Relaxed surfaces of MnCu3 (P4/mmm)

Miller indices refer to the conventional cell with roughly a = 2.6 Å, c = 7.4 Å. A slab's termination, or an adsorbate's site, needn't be the most stable one. Unless it was free, the lattice is the bulk crystal's, which may come from another functional.

A (102) slab (30 Cu and 10 Mn atoms), relaxed in r2SCAN:
40
Lattice="5.2341 0 0 2.6171 8.8423 0 0 0 22.8044" pbc="T T F"
Mn 2.617 5.712 7.096
Mn 5.234 5.712 7.096
Cu 2.617 1.246 7.246
Cu 5.234 1.246 7.246
Cu 1.309 3.401 7.184
Cu 3.926 3.401 7.184
Cu 3.926 7.96 7.304
Cu 6.543 7.96 7.304
Cu 1.309 1.91 9.266
Cu 3.926 1.91 9.266
Mn 2.617 4.194 9.261
Mn 5.234 4.194 9.261
Cu 3.926 6.431 9.334
Cu 6.543 6.431 9.334
Cu 2.617 8.588 9.333
Cu 5.234 8.588 9.333
Cu 1.309 0.385 11.375
Cu 3.926 0.385 11.375
Mn 2.617 2.646 11.402
Mn 5.234 2.646 11.402
Cu 3.926 4.907 11.429
Cu 6.543 4.907 11.429
Cu 2.617 7.067 11.402
Cu 5.234 7.067 11.402
Mn 2.617 1.098 13.544
Mn 5.234 1.098 13.544
Cu 1.309 3.382 13.538
Cu 3.926 3.382 13.538
Cu 2.617 5.546 13.471
Cu 5.234 5.546 13.471
Cu 3.926 7.703 13.471
Cu 6.543 7.703 13.471
Cu 3.926 6.174 15.5
Cu 6.543 6.174 15.5
Cu 1.309 1.891 15.62
Cu 3.926 1.891 15.62
Cu 2.617 4.046 15.558
Cu 5.234 4.046 15.558
Mn 2.617 8.421 15.709
Mn 5.234 8.421 15.709

A (001) slab (12 Cu and 4 Mn atoms), relaxed in r2SCAN with the first 8 atoms held:
16
Lattice="3.7011 0 0 0 3.7011 0 0 0 26.8255" pbc="T T F"
Mn 0 0 10.703
Mn 1.851 1.851 10.703
Cu 1.851 0 12.559
Cu 0 1.851 12.559
Cu 0 0 14.267
Cu 1.851 1.851 14.267
Cu 1.851 0 15.975
Cu 0 1.851 15.975
Cu 0 0 7.164
Cu 1.851 1.851 7.164
Cu 1.851 0 8.823
Cu 0 1.851 8.823
Mn 0 0 17.839
Mn 1.851 1.851 17.839
Cu 1.851 0 19.654
Cu 0 1.851 19.654

A (103) slab (72 Cu and 24 Mn atoms), relaxed in r2SCAN:
96
Lattice="5.2341 0 0 0 21.2068 0 0 0 24.8339" pbc="T T F"
Cu 0 2.377 7.286
Cu 2.617 2.377 7.286
Cu 1.309 4.464 7.585
Cu 3.926 4.464 7.585
Cu 1.309 15.067 7.669
Cu 3.926 15.067 7.669
Mn 0 6.722 7.949
Mn 2.617 6.722 7.949
Mn 0 17.333 7.937
Mn 2.617 17.333 7.937
Cu 1.309 19.487 8.549
Cu 3.926 19.487 8.549
Cu 1.309 8.887 8.584
Cu 3.926 8.887 8.584
Cu 0 0.39 8.839
Cu 2.617 0.39 8.839
Cu 0 10.996 8.926
Cu 2.617 10.996 8.926
Cu 1.309 13.12 9.249
Cu 3.926 13.12 9.249
Cu 1.309 2.524 9.339
Cu 3.926 2.524 9.339
Mn 0 4.797 9.79
Mn 2.617 4.797 9.79
Mn 0 15.373 9.783
Mn 2.617 15.373 9.783
Cu 1.309 6.981 10.282
Cu 3.926 6.981 10.282
Cu 1.309 17.576 10.266
Cu 3.926 17.576 10.266
Cu 0 19.708 10.644
Cu 2.617 19.708 10.644
Cu 0 9.104 10.684
Cu 2.617 9.104 10.684
Cu 1.309 0.633 11.006
Cu 3.926 0.633 11.006
Cu 1.309 11.247 11.035
Cu 3.926 11.247 11.035
Mn 0 13.454 11.535
Mn 2.617 13.454 11.535
Mn 0 2.862 11.572
Mn 2.617 2.862 11.572
Cu 1.309 15.657 12.031
Cu 3.926 15.657 12.031
Cu 1.309 5.067 12.062
Cu 3.926 5.067 12.062
Cu 0 7.189 12.426
Cu 2.617 7.189 12.426
Cu 0 17.785 12.408
Cu 2.617 17.785 12.408
Cu 1.309 9.317 12.803
Cu 3.926 9.317 12.803
Cu 1.309 19.906 12.772
Cu 3.926 19.906 12.772
Mn 0 0.905 13.261
Mn 2.617 0.905 13.261
Mn 0 11.52 13.299
Mn 2.617 11.52 13.299
Cu 1.309 3.134 13.828
Cu 3.926 3.134 13.828
Cu 1.309 13.727 13.799
Cu 3.926 13.727 13.799
Cu 0 5.266 14.19
Cu 2.617 5.266 14.19
Cu 0 15.87 14.15
Cu 2.617 15.87 14.15
Cu 1.309 7.398 14.568
Cu 3.926 7.398 14.568
Cu 1.309 17.992 14.552
Cu 3.926 17.992 14.552
Mn 0 20.176 15.044
Mn 2.617 20.176 15.044
Mn 0 9.6 15.051
Mn 2.617 9.6 15.051
Cu 1.309 1.243 15.495
Cu 3.926 1.243 15.495
Cu 1.309 11.853 15.585
Cu 3.926 11.853 15.585
Cu 0 13.978 15.908
Cu 2.617 13.978 15.908
Cu 0 3.377 15.995
Cu 2.617 3.377 15.995
Cu 1.309 5.486 16.285
Cu 3.926 5.486 16.285
Cu 1.309 16.087 16.25
Cu 3.926 16.087 16.25
Mn 0 7.64 16.896
Mn 2.617 7.64 16.896
Mn 0 18.252 16.884
Mn 2.617 18.252 16.884
Cu 1.309 9.906 17.165
Cu 3.926 9.906 17.165
Cu 1.309 20.51 17.249
Cu 3.926 20.51 17.249
Cu 0 1.389 17.548
Cu 2.617 1.389 17.548
